Relaxed structures from a DFT study of Ru(C2H5)Cp(CO)2 adsorbed on Ru(0001) precovered with 3.8 NH per nm²

They can include metastable forms and reference structures, such as a clean host or a free molecule. Learned potentials proposed many of the starting structures, and made any amorphous part.

A slab (C9H16N6O2Ru101), relaxed in rev-vdW-DF2 with the first 50 atoms held:
134
Lattice="13.5531 0 0 -6.7765 11.7373 0 0 0 27.5" pbc="T T F"
Ru 0 1.565 6
Ru 2.711 1.565 6
Ru 5.421 1.565 6
Ru 8.132 1.565 6
Ru 10.842 1.565 6
Ru -1.355 3.912 6
Ru 1.355 3.912 6
Ru 4.066 3.912 6
Ru 6.777 3.912 6
Ru 9.487 3.912 6
Ru -2.711 6.26 6
Ru 0 6.26 6
Ru 2.711 6.26 6
Ru 5.421 6.26 6
Ru 8.132 6.26 6
Ru -4.066 8.607 6
Ru -1.355 8.607 6
Ru 1.355 8.607 6
Ru 4.066 8.607 6
Ru 6.776 8.607 6
Ru -5.421 10.955 6
Ru -2.711 10.955 6
Ru 0 10.955 6
Ru 2.711 10.955 6
Ru 5.421 10.955 6
Ru 1.355 0.782 8.138
Ru 4.066 0.782 8.138
Ru 6.777 0.782 8.138
Ru 9.487 0.782 8.138
Ru 12.198 0.782 8.138
Ru 0 3.13 8.138
Ru 2.711 3.13 8.138
Ru 5.421 3.13 8.138
Ru 8.132 3.13 8.138
Ru 10.843 3.13 8.138
Ru -1.355 5.477 8.138
Ru 1.355 5.477 8.138
Ru 4.066 5.477 8.138
Ru 6.777 5.477 8.138
Ru 9.487 5.477 8.138
Ru -2.711 7.825 8.138
Ru 0 7.825 8.138
Ru 2.711 7.825 8.138
Ru 5.421 7.825 8.138
Ru 8.132 7.825 8.138
Ru -4.066 10.172 8.138
Ru -1.355 10.172 8.138
Ru 1.355 10.172 8.138
Ru 4.066 10.172 8.138
Ru 6.777 10.172 8.138
Ru 5.421 1.562 10.236
Ru 10.846 1.558 10.248
Ru -2.71 6.268 10.234
Ru 5.419 6.254 10.24
Ru -2.709 10.96 10.248
Ru 2.717 1.544 10.268
Ru 8.136 1.549 10.293
Ru -0.007 1.562 10.267
Ru -1.357 3.917 10.287
Ru 1.362 3.922 10.262
Ru 4.069 3.921 10.315
Ru 6.774 3.92 10.271
Ru 9.51 3.921 10.288
Ru 8.134 6.25 10.305
Ru 0.002 6.254 10.297
Ru 2.722 6.262 10.261
Ru -4.05 8.604 10.286
Ru -1.365 8.598 10.27
Ru 1.366 8.606 10.254
Ru 4.057 8.576 10.294
Ru 6.767 8.607 10.287
Ru -5.407 10.954 10.26
Ru 0.011 10.961 10.289
Ru 2.706 10.963 10.276
Ru 5.436 10.959 10.274
Ru 0.022 3.187 12.32
Ru 8.138 3.191 12.326
Ru 8.127 7.823 12.343
Ru -1.4 10.134 12.319
Ru 4.106 10.117 12.32
Ru 9.413 0.736 12.421
Ru 1.3 0.751 12.374
Ru 4.053 0.753 12.441
Ru 6.842 0.75 12.419
Ru 12.208 0.766 12.369
Ru 2.693 3.124 12.362
Ru 10.845 3.132 12.393
Ru 5.44 3.157 12.383
Ru -1.291 5.432 12.414
Ru 1.29 5.415 12.412
Ru 6.851 5.422 12.408
Ru 9.427 5.416 12.418
Ru -2.663 7.882 12.399
Ru -0.028 7.851 12.381
Ru 5.423 7.904 12.412
Ru 6.744 10.2 12.374
Ru 1.351 10.256 12.407
Ru 4.092 5.447 12.473
Ru 2.697 7.852 12.484
Ru -4.053 10.174 12.451
N 10.818 1.536 13.614
N 5.481 1.582 13.62
N 2.651 6.186 13.649
N -2.713 6.255 13.577
N 5.536 6.305 13.622
N 1.277 8.704 13.654
C 2.654 1.182 13.929
C -4.916 9.403 14.097
O 2.679 2.348 14.446
O 8.371 8.271 14.527
H 10.776 1.541 14.64
H 5.458 1.633 14.646
H -2.729 6.257 14.604
H 5.55 6.326 14.649
H 2.611 6.184 14.676
H 1.239 8.709 14.679
H -2.368 11.162 14.829
Ru -5.092 11.261 14.837
H 5.412 10.915 14.967
H -0.321 1.687 15.146
H -2.674 8.819 15.412
C 6.262 11.219 15.575
C 0.025 0.807 15.684
C -3.06 10.942 15.653
C -2.745 9.567 16.217
C 7.036 10.367 16.421
H -2.951 11.734 16.411
H 6.914 9.291 16.521
C 1.11 0.771 16.611
H -1.764 9.587 16.727
H 1.732 1.617 16.891
H -3.486 9.199 16.944
C -5.527 11.159 17.062
H -4.786 10.797 17.768

A slab (C9H16N6O2Ru101), relaxed in rev-vdW-DF2 with the first 50 atoms held:
134
Lattice="13.5531 0 0 -6.7765 11.7373 0 0 0 27.5" pbc="T T F"
Ru 0 1.565 6
Ru 2.711 1.565 6
Ru 5.421 1.565 6
Ru 8.132 1.565 6
Ru 10.842 1.565 6
Ru -1.355 3.912 6
Ru 1.355 3.912 6
Ru 4.066 3.912 6
Ru 6.777 3.912 6
Ru 9.487 3.912 6
Ru -2.711 6.26 6
Ru 0 6.26 6
Ru 2.711 6.26 6
Ru 5.421 6.26 6
Ru 8.132 6.26 6
Ru -4.066 8.607 6
Ru -1.355 8.607 6
Ru 1.355 8.607 6
Ru 4.066 8.607 6
Ru 6.776 8.607 6
Ru -5.421 10.955 6
Ru -2.711 10.955 6
Ru 0 10.955 6
Ru 2.711 10.955 6
Ru 5.421 10.955 6
Ru 1.355 0.782 8.138
Ru 4.066 0.782 8.138
Ru 6.777 0.782 8.138
Ru 9.487 0.782 8.138
Ru 12.198 0.782 8.138
Ru 0 3.13 8.138
Ru 2.711 3.13 8.138
Ru 5.421 3.13 8.138
Ru 8.132 3.13 8.138
Ru 10.843 3.13 8.138
Ru -1.355 5.477 8.138
Ru 1.355 5.477 8.138
Ru 4.066 5.477 8.138
Ru 6.777 5.477 8.138
Ru 9.487 5.477 8.138
Ru -2.711 7.825 8.138
Ru 0 7.825 8.138
Ru 2.711 7.825 8.138
Ru 5.421 7.825 8.138
Ru 8.132 7.825 8.138
Ru -4.066 10.172 8.138
Ru -1.355 10.172 8.138
Ru 1.355 10.172 8.138
Ru 4.066 10.172 8.138
Ru 6.777 10.172 8.138
Ru 2.712 6.276 10.236
Ru -4.068 8.607 10.243
Ru 0.002 1.561 10.307
Ru 2.723 1.559 10.256
Ru 5.423 1.554 10.252
Ru 8.135 1.553 10.289
Ru 10.847 1.565 10.255
Ru -1.368 3.907 10.284
Ru 1.366 3.903 10.261
Ru 4.062 3.912 10.273
Ru 6.775 3.918 10.284
Ru 9.498 3.914 10.266
Ru -2.718 6.255 10.29
Ru 0.012 6.264 10.265
Ru 5.422 6.263 10.265
Ru 8.134 6.277 10.257
Ru -1.347 8.596 10.287
Ru 1.361 8.585 10.271
Ru 4.06 8.601 10.273
Ru 6.786 8.593 10.293
Ru -5.416 10.963 10.256
Ru -2.716 10.974 10.31
Ru 0.012 10.963 10.274
Ru 2.716 10.957 10.275
Ru 5.42 10.964 10.279
Ru -0.014 3.149 12.348
Ru 4.076 5.441 12.333
Ru -1.38 5.513 12.332
Ru 5.409 7.858 12.332
Ru 4.102 10.129 12.323
Ru -1.349 10.182 12.321
Ru 6.74 10.192 12.333
Ru 1.3 0.728 12.411
Ru 9.436 0.718 12.404
Ru 12.282 0.715 12.408
Ru 6.841 0.765 12.397
Ru 8.123 3.121 12.379
Ru 2.706 3.18 12.383
Ru 5.46 3.197 12.406
Ru 1.342 5.452 12.392
Ru 6.671 5.456 12.408
Ru -2.653 7.816 12.398
Ru -0.05 7.793 12.438
Ru 2.748 7.783 12.422
Ru -4.065 10.191 12.381
Ru 1.359 10.218 12.357
Ru 4.06 0.75 12.49
Ru 10.865 3.136 12.467
Ru 9.495 5.459 12.473
Ru 8.122 7.859 12.465
N 10.881 1.455 13.602
N 2.614 1.605 13.629
N 5.514 1.591 13.633
N 8.023 6.252 13.638
N 9.469 3.871 13.686
N -3.98 8.667 13.652
C 1.311 8.496 13.856
C 0.696 4.951 14.181
O 1.318 9.619 14.447
H 10.864 1.434 14.628
O 0.208 3.922 14.633
H 2.579 1.633 14.655
H 5.541 1.621 14.658
H 9.446 3.85 14.713
H 8.028 6.216 14.664
H -3.952 8.661 14.678
Ru 1.547 6.677 14.833
H 4.481 5.585 14.862
H -0.898 7.96 14.981
H -1.827 5.683 15.085
H 4.109 8.223 15.32
C 3.712 6.022 15.505
C -0.429 7.247 15.673
C 3.527 7.416 15.762
C -1.41 6.138 16.001
H 2.59 4.226 16.24
C 2.734 5.304 16.251
H -0.971 5.321 16.595
H -2.263 6.551 16.573
H -0.155 7.815 16.574
C 2.44 7.562 16.674
C 1.944 6.244 16.974
H 2.059 8.502 17.064
H 1.127 6.003 17.648

A slab (C9H16N6O2Ru101), relaxed in rev-vdW-DF2 with the first 50 atoms held:
134
Lattice="13.5531 0 0 -6.7765 11.7373 0 0 0 27.5" pbc="T T F"
Ru 0 1.565 6
Ru 2.711 1.565 6
Ru 5.421 1.565 6
Ru 8.132 1.565 6
Ru 10.842 1.565 6
Ru -1.355 3.912 6
Ru 1.355 3.912 6
Ru 4.066 3.912 6
Ru 6.777 3.912 6
Ru 9.487 3.912 6
Ru -2.711 6.26 6
Ru 0 6.26 6
Ru 2.711 6.26 6
Ru 5.421 6.26 6
Ru 8.132 6.26 6
Ru -4.066 8.607 6
Ru -1.355 8.607 6
Ru 1.355 8.607 6
Ru 4.066 8.607 6
Ru 6.776 8.607 6
Ru -5.421 10.955 6
Ru -2.711 10.955 6
Ru 0 10.955 6
Ru 2.711 10.955 6
Ru 5.421 10.955 6
Ru 1.355 0.782 8.138
Ru 4.066 0.782 8.138
Ru 6.777 0.782 8.138
Ru 9.487 0.782 8.138
Ru 12.198 0.782 8.138
Ru 0 3.13 8.138
Ru 2.711 3.13 8.138
Ru 5.421 3.13 8.138
Ru 8.132 3.13 8.138
Ru 10.843 3.13 8.138
Ru -1.355 5.477 8.138
Ru 1.355 5.477 8.138
Ru 4.066 5.477 8.138
Ru 6.777 5.477 8.138
Ru 9.487 5.477 8.138
Ru -2.711 7.825 8.138
Ru 0 7.825 8.138
Ru 2.711 7.825 8.138
Ru 5.421 7.825 8.138
Ru 8.132 7.825 8.138
Ru -4.066 10.172 8.138
Ru -1.355 10.172 8.138
Ru 1.355 10.172 8.138
Ru 4.066 10.172 8.138
Ru 6.777 10.172 8.138
Ru 5.421 1.555 10.25
Ru -2.712 6.27 10.236
Ru -2.712 10.952 10.243
Ru 2.716 1.544 10.272
Ru 8.131 1.548 10.263
Ru -0.003 1.562 10.265
Ru 10.838 1.551 10.255
Ru -1.349 3.927 10.276
Ru 1.362 3.927 10.272
Ru 4.06 3.915 10.308
Ru 6.779 3.909 10.282
Ru 9.501 3.92 10.297
Ru 8.14 6.249 10.291
Ru 0.006 6.261 10.3
Ru 2.715 6.272 10.252
Ru 5.416 6.259 10.272
Ru -4.061 8.597 10.286
Ru -1.369 8.598 10.266
Ru 1.37 8.607 10.256
Ru 4.058 8.579 10.284
Ru 6.775 8.614 10.279
Ru -5.411 10.947 10.253
Ru 0.007 10.97 10.294
Ru 2.713 10.968 10.277
Ru 5.438 10.951 10.264
Ru 0.017 3.189 12.319
Ru 6.773 5.446 12.343
Ru 5.423 7.843 12.335
Ru -1.394 10.144 12.319
Ru 4.095 10.135 12.317
Ru 1.302 0.739 12.368
Ru 4.038 0.742 12.437
Ru 12.212 0.769 12.353
Ru 2.677 3.114 12.364
Ru 10.88 3.132 12.38
Ru 5.405 3.226 12.406
Ru 8.145 3.223 12.418
Ru -1.29 5.434 12.411
Ru 1.288 5.419 12.414
Ru 4.144 5.441 12.411
Ru 9.417 5.421 12.418
Ru 8.086 7.802 12.352
Ru -2.663 7.881 12.399
Ru -0.018 7.862 12.384
Ru -4.058 10.164 12.446
Ru 1.354 10.19 12.38
Ru 6.746 10.199 12.375
Ru 9.491 0.747 12.49
Ru 6.777 0.757 12.486
Ru 2.728 7.867 12.494
N 5.372 1.627 13.623
N 2.731 6.172 13.605
N -2.713 6.253 13.573
N 8.139 1.627 13.661
N 10.935 1.573 13.654
N 1.294 8.678 13.681
C 2.625 1.166 13.927
C -4.938 9.377 14.082
O 2.657 2.329 14.448
O 8.359 8.252 14.533
H 5.33 1.711 14.646
H 2.709 6.126 14.63
H -2.731 6.269 14.6
H 10.905 1.604 14.68
H 8.133 1.676 14.687
H 1.259 8.675 14.707
Ru -5.113 11.239 14.827
H -2.383 11.167 14.83
H 5.381 10.964 14.947
H -0.278 1.7 15.177
H -2.652 8.811 15.356
C -3.079 10.92 15.643
C 6.238 11.23 15.562
C 0.038 0.8 15.699
C -2.751 9.537 16.179
C 6.986 10.339 16.389
H -2.983 11.695 16.42
H 6.834 9.264 16.463
C 1.121 0.713 16.626
H -1.779 9.561 16.706
H 1.763 1.536 16.928
H -3.498 9.137 16.882
C -5.556 11.086 17.048
H -4.825 10.688 17.745

A slab (C9H16N6O2Ru101), relaxed in rev-vdW-DF2 with the first 50 atoms held:
134
Lattice="13.5531 0 0 -6.7765 11.7373 0 0 0 27.5" pbc="T T F"
Ru 0 1.565 6
Ru 2.711 1.565 6
Ru 5.421 1.565 6
Ru 8.132 1.565 6
Ru 10.842 1.565 6
Ru -1.355 3.912 6
Ru 1.355 3.912 6
Ru 4.066 3.912 6
Ru 6.777 3.912 6
Ru 9.487 3.912 6
Ru -2.711 6.26 6
Ru 0 6.26 6
Ru 2.711 6.26 6
Ru 5.421 6.26 6
Ru 8.132 6.26 6
Ru -4.066 8.607 6
Ru -1.355 8.607 6
Ru 1.355 8.607 6
Ru 4.066 8.607 6
Ru 6.776 8.607 6
Ru -5.421 10.955 6
Ru -2.711 10.955 6
Ru 0 10.955 6
Ru 2.711 10.955 6
Ru 5.421 10.955 6
Ru 1.355 0.782 8.138
Ru 4.066 0.782 8.138
Ru 6.777 0.782 8.138
Ru 9.487 0.782 8.138
Ru 12.198 0.782 8.138
Ru 0 3.13 8.138
Ru 2.711 3.13 8.138
Ru 5.421 3.13 8.138
Ru 8.132 3.13 8.138
Ru 10.843 3.13 8.138
Ru -1.355 5.477 8.138
Ru 1.355 5.477 8.138
Ru 4.066 5.477 8.138
Ru 6.777 5.477 8.138
Ru 9.487 5.477 8.138
Ru -2.711 7.825 8.138
Ru 0 7.825 8.138
Ru 2.711 7.825 8.138
Ru 5.421 7.825 8.138
Ru 8.132 7.825 8.138
Ru -4.066 10.172 8.138
Ru -1.355 10.172 8.138
Ru 1.355 10.172 8.138
Ru 4.066 10.172 8.138
Ru 6.777 10.172 8.138
Ru -0.002 6.257 10.249
Ru 4.07 8.617 10.245
Ru 2.707 1.538 10.271
Ru 0.025 1.557 10.298
Ru 5.417 1.578 10.275
Ru 8.146 1.558 10.293
Ru 10.843 1.566 10.294
Ru -1.346 3.919 10.265
Ru 1.337 3.922 10.278
Ru 4.071 3.907 10.259
Ru 6.765 3.909 10.256
Ru 9.486 3.912 10.286
Ru -2.686 6.246 10.298
Ru 2.699 6.263 10.255
Ru 5.44 6.252 10.294
Ru 8.125 6.26 10.252
Ru -4.073 8.608 10.263
Ru -1.349 8.617 10.267
Ru 1.354 8.609 10.298
Ru 6.778 8.607 10.251
Ru -0.001 10.948 10.274
Ru 5.402 10.948 10.289
Ru -5.387 10.967 10.275
Ru -2.723 10.966 10.263
Ru 2.719 10.951 10.253
Ru 6.739 0.763 12.316
Ru 12.219 0.754 12.328
Ru 2.706 3.199 12.332
Ru 4.035 5.467 12.307
Ru -2.704 7.855 12.317
Ru -1.357 10.168 12.344
Ru 6.766 10.157 12.336
Ru 4.116 0.793 12.425
Ru 9.489 0.87 12.422
Ru 0.023 3.079 12.395
Ru 5.412 3.122 12.371
Ru 8.195 3.059 12.417
Ru 10.775 3.091 12.413
Ru 1.428 5.501 12.393
Ru 9.526 5.497 12.381
Ru 2.726 7.791 12.386
Ru 5.419 7.816 12.353
Ru 8.129 7.802 12.352
Ru 0.001 7.902 12.407
Ru -4.062 10.102 12.443
Ru 1.26 10.151 12.409
Ru 1.338 0.804 12.505
Ru -1.393 5.471 12.492
Ru 6.776 5.501 12.487
Ru 4.082 10.168 12.467
N -1.376 3.799 13.646
N 6.775 3.826 13.635
N 0.057 6.323 13.621
N 2.633 11.014 13.609
N 8.212 6.315 13.677
N 4.099 8.528 13.666
C 2.803 1.664 13.922
C -5.334 10.535 14.013
O 2.857 2.815 14.441
O 7.184 10.001 14.47
H 0.116 6.307 14.646
H 2.606 11.007 14.635
H -1.36 3.757 14.671
H 6.8 3.815 14.661
H 8.225 6.326 14.703
H 4.089 8.513 14.692
H -1.305 9.826 14.75
Ru -3.89 11.625 14.831
H 0.409 1.042 15.028
H 5.792 0.721 15.279
C -1.934 10.431 15.412
C 5.036 0.075 15.722
C 1.062 0.7 15.843
H -3.431 8.935 16.152
C -3.029 9.944 16.186
H -6.178 11.543 16.278
H 1.764 2.676 16.453
C 4.048 0.456 16.668
C 1.23 1.808 16.864
C -3.528 11.026 16.958
H 3.933 1.442 17.107
H 0.228 2.158 17.174
H -4.349 10.975 17.667
H 1.743 1.484 17.782

A slab (C9H16N6O2Ru101), relaxed in rev-vdW-DF2 with the first 50 atoms held:
134
Lattice="13.5531 0 0 -6.7765 11.7373 0 0 0 27.5" pbc="T T F"
Ru 0 1.565 6
Ru 2.711 1.565 6
Ru 5.421 1.565 6
Ru 8.132 1.565 6
Ru 10.842 1.565 6
Ru -1.355 3.912 6
Ru 1.355 3.912 6
Ru 4.066 3.912 6
Ru 6.777 3.912 6
Ru 9.487 3.912 6
Ru -2.711 6.26 6
Ru 0 6.26 6
Ru 2.711 6.26 6
Ru 5.421 6.26 6
Ru 8.132 6.26 6
Ru -4.066 8.607 6
Ru -1.355 8.607 6
Ru 1.355 8.607 6
Ru 4.066 8.607 6
Ru 6.776 8.607 6
Ru -5.421 10.955 6
Ru -2.711 10.955 6
Ru 0 10.955 6
Ru 2.711 10.955 6
Ru 5.421 10.955 6
Ru 1.355 0.782 8.138
Ru 4.066 0.782 8.138
Ru 6.777 0.782 8.138
Ru 9.487 0.782 8.138
Ru 12.198 0.782 8.138
Ru 0 3.13 8.138
Ru 2.711 3.13 8.138
Ru 5.421 3.13 8.138
Ru 8.132 3.13 8.138
Ru 10.843 3.13 8.138
Ru -1.355 5.477 8.138
Ru 1.355 5.477 8.138
Ru 4.066 5.477 8.138
Ru 6.777 5.477 8.138
Ru 9.487 5.477 8.138
Ru -2.711 7.825 8.138
Ru 0 7.825 8.138
Ru 2.711 7.825 8.138
Ru 5.421 7.825 8.138
Ru 8.132 7.825 8.138
Ru -4.066 10.172 8.138
Ru -1.355 10.172 8.138
Ru 1.355 10.172 8.138
Ru 4.066 10.172 8.138
Ru 6.777 10.172 8.138
Ru 2.713 1.562 10.247
Ru 0 6.262 10.246
Ru -0.001 10.955 10.226
Ru 5.423 10.957 10.232
Ru -0.001 1.542 10.294
Ru 5.425 1.543 10.294
Ru 8.119 1.553 10.281
Ru 10.861 1.56 10.283
Ru -1.361 3.927 10.271
Ru 1.367 3.921 10.293
Ru 4.058 3.916 10.281
Ru 6.786 3.935 10.282
Ru 9.494 3.919 10.27
Ru -2.71 6.243 10.297
Ru 2.711 6.242 10.294
Ru 8.13 6.244 10.251
Ru 5.432 6.252 10.26
Ru -4.075 8.601 10.259
Ru -1.334 8.62 10.288
Ru 1.343 8.619 10.289
Ru 4.078 8.624 10.283
Ru 6.779 8.61 10.3
Ru 2.712 10.949 10.302
Ru -5.435 10.953 10.277
Ru -2.691 10.961 10.287
Ru 9.491 0.832 12.324
Ru -0.049 3.095 12.327
Ru 5.486 3.113 12.33
Ru 8.124 3.077 12.335
Ru 10.853 3.131 12.347
Ru -2.698 7.887 12.322
Ru 2.714 7.889 12.33
Ru -4.062 10.111 12.328
Ru 1.354 0.776 12.391
Ru 4.07 0.785 12.395
Ru 6.772 0.881 12.426
Ru 12.207 0.871 12.423
Ru 2.71 3.213 12.413
Ru -1.426 5.432 12.419
Ru 1.426 5.435 12.422
Ru 3.993 5.435 12.419
Ru 9.562 5.439 12.416
Ru 0 7.824 12.393
Ru 5.394 7.831 12.385
Ru 8.162 7.918 12.413
Ru -1.419 10.142 12.414
Ru 1.432 10.124 12.419
Ru 3.993 10.121 12.423
Ru 6.846 10.14 12.416
Ru 6.775 5.445 12.476
N 2.705 1.611 13.617
N -0.001 6.219 13.601
N 5.33 6.262 13.644
N 8.223 6.296 13.611
N 0.015 10.968 13.57
N 5.408 10.964 13.57
H 2.663 1.657 14.643
H -0.002 6.206 14.628
H 8.22 6.326 14.638
H 0.028 10.962 14.596
H 5.435 10.962 14.597
H 5.307 6.287 14.671
H -5.747 10.076 15.188
H -2.349 10.844 15.213
H -3.57 8.476 15.325
H 6.154 8.29 15.757
C -2.49 10.257 16.12
C -3.132 8.99 16.18
C 7.478 9.943 16.233
H 7.76 7.774 16.319
H 6.668 10.667 16.419
C 6.97 8.528 16.468
O 1.799 1.63 16.816
C 2.008 0.516 17.077
Ru -4.351 10.483 17.427
H 6.577 8.391 17.487
C -3.135 8.55 17.536
C -2.062 10.6 17.451
H -1.534 11.505 17.739
H -3.535 7.611 17.908
C -2.461 9.552 18.32
C -5.485 10.457 18.901
H -2.287 9.51 19.392
O 7.368 10.434 19.826
